Relaxed surfaces of Tl2TiF6 (R-3m)

Miller indices refer to the conventional cell with roughly a = 6.0 Å, c = 44.4 Å. A slab's termination, or an adsorbate's site, needn't be the most stable one. Unless it was free, the lattice is the bulk crystal's, which may come from another functional.

A (01-12) slab (54 F, 9 Ti and 18 Tl atoms), relaxed in r2SCAN:
81
Lattice="5.9883 0 0 0 15.2 0 0 0 28.6106" pbc="T T F"
F 2.994 4.286 7.465
Tl 0 4.657 7.609
F 1.654 1.999 7.795
F 4.334 1.999 7.795
F 0 14.265 8.01
Tl 2.994 14.569 8.082
F 1.35 11.934 8.265
F 4.639 11.934 8.265
F 2.994 8.908 8.537
Ti 2.994 2.924 8.686
Tl 0 9.252 8.662
F 1.592 6.648 8.803
F 4.396 6.648 8.803
Ti 0 12.82 9.165
F 1.626 3.763 9.718
F 4.363 3.763 9.718
Ti 2.994 7.471 9.711
F 2.994 1.523 9.98
Tl 0 1.238 10.136
F 1.321 13.697 10.211
F 4.667 13.697 10.211
F 0 11.418 10.454
F 1.683 8.404 10.725
F 4.306 8.404 10.725
Tl 2.994 11.175 10.651
F 2.994 6.164 11.071
Tl 0 5.824 11.24
Tl 2.994 3.483 12.362
F 0 3.14 12.482
F 1.313 0.88 12.816
F 4.676 0.88 12.816
Tl 0 13.331 12.864
F 2.994 13.057 13.056
F 1.671 10.778 13.316
F 4.317 10.778 13.316
Tl 2.994 8.063 13.413
F 0 7.725 13.566
Ti 0 1.789 13.789
F 1.359 5.498 13.827
F 4.63 5.498 13.827
Ti 2.994 11.661 14.305
F 1.359 2.624 14.784
F 4.63 2.624 14.784
Ti 0 6.333 14.822
F 0 0.398 15.044
Tl 2.994 0.06 15.197
F 1.671 12.544 15.294
F 4.317 12.544 15.294
F 2.994 10.266 15.554
Tl 0 9.992 15.747
F 1.313 7.243 15.795
F 4.676 7.243 15.795
F 0 4.982 16.128
Tl 2.994 4.64 16.249
Tl 0 2.298 17.37
F 2.994 1.959 17.54
F 1.683 14.919 17.886
F 4.306 14.919 17.886
Tl 2.994 12.147 17.959
F 0 11.904 18.157
F 1.321 9.625 18.4
F 4.667 9.625 18.4
Tl 0 6.885 18.474
F 2.994 6.6 18.631
Ti 2.994 0.651 18.9
F 1.626 4.359 18.892
F 4.363 4.359 18.892
Ti 0 10.503 19.446
F 1.592 1.474 19.808
F 4.396 1.474 19.808
Ti 2.994 5.199 19.924
Tl 0 14.07 19.948
F 2.994 14.414 20.073
F 1.35 11.389 20.345
F 4.639 11.389 20.345
Tl 2.994 8.753 20.529
F 0 9.057 20.601
F 1.654 6.123 20.815
F 4.334 6.123 20.815
Tl 0 3.465 21.002
F 2.994 3.837 21.146

A (0001) slab (18 F, 3 Ti and 6 Tl atoms), relaxed in r2SCAN with the first 9 atoms held:
27
Lattice="5.9883 0 0 -2.9942 5.186 0 0 0 27.1281" pbc="T T F"
Tl 0 0 12.023
F 2.994 0.156 12.343
F 1.632 2.515 12.343
F 4.356 2.515 12.343
Ti 2.994 1.729 13.372
F 1.682 0.971 14.47
F 4.307 0.971 14.47
F 2.994 3.244 14.47
Tl 0 3.457 14.746
Tl 0 0 7.515
F 2.994 0.186 7.642
F 1.658 2.5 7.642
F 4.33 2.5 7.642
Ti 2.994 1.729 8.671
F 1.627 0.939 9.731
F 4.361 0.939 9.731
F 2.994 3.307 9.731
Tl 0 3.457 10.087
Tl 2.994 1.729 17.092
F 0 1.928 17.37
F -1.325 4.222 17.37
F 1.325 4.222 17.37
Ti 0 3.457 18.495
Tl 0 0 19.499
F -1.349 2.679 19.495
F 1.349 2.679 19.495
F 0 5.015 19.495

A (01-15) slab (54 F, 9 Ti and 18 Tl atoms), relaxed in r2SCAN with the first 31 atoms held:
81
Lattice="5.9883 0 0 2.9942 17.1405 0 0 0 28.1871" pbc="T T F"
F 1.362 0.932 11.828
F 4.627 0.932 11.828
F 4.356 15.043 11.88
F 7.621 15.043 11.88
Tl 2.994 3.482 12.226
F 5.988 3.137 12.271
F 1.671 6.13 12.888
F 4.317 6.13 12.888
Ti 5.988 1.424 13.026
F 2.994 8.385 13.32
Tl 5.988 8.699 13.271
Tl 5.988 16.528 13.839
F 2.994 16.883 13.865
F 4.676 11.369 13.952
F 7.301 11.369 13.952
Ti 2.994 6.68 14.094
F 1.313 1.991 14.235
F 4.676 1.991 14.235
F 5.988 13.617 14.322
Tl 2.994 13.972 14.348
Tl 5.988 4.66 14.916
F 2.994 4.974 14.867
Ti 5.988 11.936 15.161
F 1.671 7.23 15.299
F 4.317 7.23 15.299
F 5.988 10.223 15.916
Tl 2.994 9.877 15.961
F 4.627 15.457 16.307
F 7.35 15.457 16.307
F 4.627 12.428 16.359
F 7.35 12.428 16.359
F 1.607 3.516 7.42
F 4.381 3.516 7.42
F 2.994 5.758 7.926
Tl 5.988 6.003 7.963
F 4.638 8.721 8.413
F 7.338 8.721 8.413
Ti 2.994 3.995 8.515
F 5.988 11.023 8.865
Tl 2.994 11.292 9.014
F 2.994 2.286 9.359
Tl 5.988 2.236 9.452
Ti 5.988 9.294 9.538
F 4.332 13.965 9.505
F 7.644 13.965 9.505
F 1.672 4.515 9.81
F 4.316 4.515 9.81
F 2.994 16.25 9.879
Tl 5.988 16.575 10.027
F 5.988 7.577 10.349
Tl 2.994 7.299 10.453
Ti 2.994 14.56 10.64
F 4.666 9.83 10.792
F 7.311 9.83 10.792
F 2.994 12.832 11.43
Tl 5.988 12.5 11.488
Tl 5.988 0.86 16.699
F 2.994 0.528 16.757
F 1.323 3.53 17.395
F 4.666 3.53 17.395
Ti 5.988 15.94 17.547
Tl 2.994 6.061 17.734
F 5.988 5.783 17.838
Tl 2.994 13.926 18.16
F 5.988 14.25 18.308
F 1.672 8.845 18.377
F 4.316 8.845 18.377
Ti 5.988 4.066 18.649
Tl 5.988 11.123 18.735
F 4.65 16.535 18.682
F 7.326 16.535 18.682
F 2.994 11.074 18.828
Tl 2.994 2.068 19.173
F 5.988 2.337 19.322
Ti 2.994 9.365 19.672
F 1.35 4.639 19.775
F 4.638 4.639 19.775
Tl 5.988 7.357 20.224
F 2.994 7.602 20.261
F 4.381 9.843 20.767
F 7.596 9.843 20.767

A (0001) slab (18 F, 3 Ti and 6 Tl atoms), relaxed in r2SCAN:
27
Lattice="5.9883 0 0 -2.9942 5.186 0 0 0 27.5509" pbc="T T F"
Tl 0 0 7.687
F 2.994 0.172 7.698
F 1.646 2.507 7.698
F 4.342 2.507 7.698
Ti 2.994 1.729 8.702
F 1.669 0.964 9.822
F 4.319 0.964 9.822
F 2.994 3.259 9.822
Tl 0 3.457 10.078
Tl 2.994 1.729 12.454
F 0 1.929 12.694
F -1.324 4.222 12.694
F 1.324 4.222 12.694
Ti 0 3.457 13.775
F -1.324 2.693 14.857
F 1.324 2.693 14.857
F 0 4.986 14.857
Tl 0 0 15.097
Tl 0 3.457 17.473
F 1.325 0.765 17.729
F 4.663 0.765 17.729
F 2.994 3.656 17.729
Ti 0 0 18.849
F 0 1.557 19.853
Tl 2.994 1.729 19.864
F -1.646 4.408 19.853
F 1.646 4.408 19.853

A (0 1 -1 11) slab (72 F, 12 Ti and 24 Tl atoms), relaxed in r2SCAN with the first 42 atoms held:
108
Lattice="5.9883 0 0 2.9942 24.0972 0 0 0 27.4035" pbc="T T F"
F 2.994 9.991 11.714
Tl 5.988 5.91 11.845
F 2.994 6.247 11.932
Ti 2.994 8.118 11.868
Tl 5.988 10.31 11.87
F 2.994 1.414 12.025
Tl 5.988 1.724 12.096
Tl 2.994 21.459 12.122
Ti 5.988 23.64 12.109
F 5.988 21.769 12.193
Tl 2.994 12.873 12.348
F 5.988 16.936 12.286
Ti 5.988 15.065 12.35
Tl 2.994 17.273 12.373
F 5.988 13.192 12.504
F 1.632 8.13 13.163
F 4.356 8.13 13.163
F 4.665 23.702 13.433
F 7.312 23.702 13.433
F 1.313 3.949 13.721
F 4.676 3.949 13.721
F 4.676 15.142 13.683
F 7.301 15.142 13.683
F 4.317 19.486 13.971
F 7.659 19.486 13.971
F 1.632 10.961 14.241
F 4.356 10.961 14.241
F 5.988 5.898 14.9
Tl 2.994 1.817 15.031
F 5.988 2.155 15.118
Ti 5.988 4.025 15.053
Tl 2.994 6.218 15.056
F 2.994 21.419 15.21
Tl 5.988 17.367 15.307
Ti 2.994 19.548 15.295
Tl 5.988 21.728 15.282
F 2.994 17.677 15.379
Tl 5.988 8.78 15.533
Ti 2.994 10.973 15.536
F 2.994 12.844 15.471
Tl 5.988 13.181 15.558
F 2.994 9.1 15.689
F 4.612 12.157 7.453
F 7.365 12.157 7.453
F 1.393 3.619 7.7
F 4.595 3.619 7.7
F 4.384 19.098 7.944
F 7.592 19.098 7.944
F 5.988 14.11 8.631
Ti 5.988 12.242 8.665
Tl 2.994 10.208 8.762
Tl 2.994 14.307 8.798
Ti 5.988 3.674 8.888
F 5.988 10.386 8.891
F 5.988 5.541 8.959
Tl 2.994 1.701 9.133
F 5.988 1.823 9.13
Tl 2.994 5.697 9.092
Ti 2.994 19.135 9.135
F 2.994 20.997 9.227
Tl 5.988 17.067 9.337
F 2.994 17.246 9.304
Tl 5.988 21.116 9.355
F 4.606 12.265 10.022
F 7.371 12.265 10.022
F 1.332 3.737 10.29
F 4.656 3.737 10.29
F 1.685 8.036 10.535
F 4.304 8.036 10.535
F 4.314 19.166 10.534
F 7.662 19.166 10.534
F 4.666 23.57 10.79
F 7.311 23.57 10.79
F 4.619 15.077 11.059
F 7.358 15.077 11.059
F 1.369 4.014 16.344
F 4.619 4.014 16.344
F 4.317 19.617 16.613
F 7.66 19.617 16.613
F 1.685 11.055 16.869
F 4.304 11.055 16.869
F 4.668 24.022 16.87
F 7.308 24.022 16.87
F 4.656 15.354 17.114
F 7.321 15.354 17.114
F 1.383 6.826 17.381
F 4.606 6.826 17.381
Tl 2.994 22.072 18.048
F 2.994 1.844 18.1
Tl 5.988 2.024 18.066
F 5.988 22.191 18.177
Tl 2.994 13.394 18.312
F 5.988 17.268 18.273
Tl 2.994 17.389 18.27
Ti 5.988 24.053 18.269
F 5.988 13.55 18.445
F 5.988 8.704 18.512
Ti 5.988 15.417 18.516
Tl 2.994 4.783 18.605
Tl 2.994 8.883 18.641
Ti 5.988 6.848 18.739
F 5.988 4.981 18.773
F 4.598 24.089 19.459
F 7.378 24.089 19.459
F 4.595 15.472 19.703
F 7.382 15.472 19.703
F 1.376 6.934 19.951
F 4.612 6.934 19.951

A (01-18) slab (54 F, 9 Ti and 18 Tl atoms), relaxed in r2SCAN with the first 45 atoms held:
81
Lattice="5.9883 0 0 0 20.2568 0 0 0 29.2386" pbc="T T F"
F 1.313 7.159 11.729
F 4.676 7.159 11.729
F 1.671 2.824 12.127
F 4.317 2.824 12.127
F 2.994 16.218 12.059
Tl 0 16.565 12.091
Ti 2.994 14.381 12.416
F 0 9.27 12.586
Tl 2.994 9.61 12.69
Tl 0 12.215 12.759
F 2.994 12.555 12.863
Ti 0 7.444 13.033
F 1.323 19.001 13.322
F 4.665 19.001 13.322
Tl 2.994 5.26 13.358
F 0 5.607 13.39
F 1.682 14.666 13.72
F 4.307 14.666 13.72
F 0 0.848 14.242
Tl 2.994 1.165 14.264
F 1.362 7.659 14.31
F 4.627 7.659 14.31
Ti 0 19.271 14.619
F 1.362 10.625 14.929
F 4.627 10.625 14.929
Tl 2.994 17.119 14.975
F 0 17.436 14.997
F 1.682 3.618 15.518
F 4.307 3.618 15.518
F 0 12.678 15.848
Tl 2.994 13.024 15.881
F 1.323 19.54 15.917
F 4.665 19.54 15.917
Ti 0 10.84 16.206
F 2.994 5.729 16.376
Tl 0 6.069 16.48
Tl 2.994 8.675 16.548
F 0 9.015 16.652
Ti 2.994 3.904 16.822
Tl 0 1.719 17.147
F 1.671 15.461 17.111
F 4.317 15.461 17.111
F 2.994 2.066 17.18
F 1.313 11.126 17.51
F 4.676 11.126 17.51
F 1.392 17.766 7.462
F 4.596 17.766 7.462
F 0 19.862 8.407
Tl 2.994 20.046 8.435
Ti 0 18.006 8.633
F 0 16.21 9.149
Tl 2.994 16.073 9.159
F 1.641 2.382 9.543
F 4.347 2.382 9.543
F 1.331 18.283 10.001
F 4.657 18.283 10.001
F 2.994 4.47 10.575
Tl 0 4.615 10.615
Ti 2.994 2.612 10.78
F 2.994 0.757 11.119
Tl 0 0.415 11.214
F 1.643 14.103 11.172
F 4.345 14.103 11.172
Tl 0 17.869 18.025
F 1.643 4.181 18.067
F 4.345 4.181 18.067
F 2.994 17.527 18.119
Ti 2.994 15.672 18.458
Tl 0 13.669 18.624
F 2.994 13.815 18.663
F 1.331 0.001 19.238
F 4.657 0.001 19.238
F 1.641 15.902 19.696
F 4.347 15.902 19.696
F 0 2.075 20.09
Tl 2.994 2.212 20.08
Ti 0 0.278 20.605
Tl 2.994 18.495 20.804
F 0 18.679 20.832
F 1.392 0.518 21.777
F 4.596 0.518 21.777

A (02-21) slab (72 F, 12 Ti and 24 Tl atoms), relaxed in r2SCAN with the first 58 atoms held:
108
Lattice="5.9883 0 0 -2.9942 29.6536 0 0 0 28.6196" pbc="T T F"
F 0 15.543 11.553
Ti 2.994 19.542 11.586
Ti 2.994 24.182 11.857
F 0 28.181 11.889
Tl 2.994 27.923 12.075
F -1.323 13.337 12.19
F 1.323 13.337 12.19
F -1.632 20.524 12.431
F 1.632 20.524 12.431
Tl 0 6.011 12.527
F 2.994 5.683 12.665
F -1.682 25.235 12.677
F 1.682 25.235 12.677
Tl 0 10.677 12.8
F 2.994 10.389 12.996
Ti 0 14.373 13.016
F 2.994 18.357 13.035
Tl 0 18.07 13.231
F 1.682 3.512 13.354
F 4.307 3.512 13.354
F 2.994 23.063 13.366
Tl 0 22.735 13.504
F 1.632 8.223 13.6
F 4.356 8.223 13.6
F -1.323 15.41 13.841
F 1.323 15.41 13.841
Tl 2.994 0.823 13.956
F 0 0.565 14.142
Ti 2.994 4.564 14.174
Ti 2.994 9.204 14.445
F 0 13.203 14.478
Tl 2.994 12.946 14.664
F -1.671 28.013 14.778
F 1.671 28.013 14.778
F 1.632 5.546 15.019
F 4.356 5.546 15.019
Tl 2.994 20.687 15.116
F 1.682 10.257 15.266
F 4.307 10.257 15.266
F 0 20.359 15.253
Tl 2.994 25.352 15.388
F 2.994 3.379 15.623
F 0 25.065 15.585
Ti 2.994 29.049 15.604
Tl 0 3.092 15.82
F -1.313 18.187 15.942
F 1.313 18.187 15.942
F 2.994 8.085 15.955
Tl 0 7.757 16.092
F -1.362 22.898 16.189
F 1.362 22.898 16.189
F 1.323 0.432 16.43
F 4.665 0.432 16.43
Tl 0 15.499 16.544
F 2.994 15.241 16.73
Ti 0 19.24 16.763
Ti 0 23.88 17.034
F 2.994 27.879 17.066
F 0.005 5.978 7.492
Tl 2.996 5.882 7.561
F 1.361 3.773 8.077
F 4.633 3.775 8.075
F 2.995 0.857 8.948
Tl 0.001 1.12 8.949
Ti 0.003 4.777 8.895
F -1.349 28.279 9.642
F 1.349 28.279 9.642
F 1.356 5.742 9.77
F 4.637 5.743 9.769
F 2.994 20.669 10.132
Tl 0 20.998 10.161
F 0.002 3.521 10.312
Ti 0 29.325 10.369
F 2.994 25.414 10.454
Tl 0 25.711 10.451
Tl 2.996 3.431 10.771
F -1.649 18.484 10.833
F 1.649 18.484 10.833
F -1.596 23.221 11.062
F 1.596 23.221 11.062
F 1.67 0.727 11.215
F 4.32 0.727 11.215
Tl 2.994 15.863 11.523
Tl 0 27.559 17.097
F 1.668 13.042 17.404
F 4.319 13.041 17.404
F -1.398 20.202 17.557
F 1.398 20.202 17.557
Tl 2.992 10.337 17.848
F -1.345 24.938 17.786
F 1.345 24.938 17.786
Tl 2.994 17.712 18.169
F 0 18.008 18.166
F -0.002 10.247 18.308
Ti 2.994 14.097 18.25
Tl 2.994 22.425 18.459
F 0 22.753 18.487
F 4.632 8.027 18.85
F 1.351 8.026 18.851
F 1.646 15.144 18.978
F 4.343 15.143 18.978
Ti -0.003 8.991 19.725
Tl -0.001 12.648 19.67
F 2.994 12.912 19.671
F 1.355 9.994 20.544
F 4.628 9.996 20.543
F -0.005 7.791 21.128
Tl 2.992 7.886 21.059
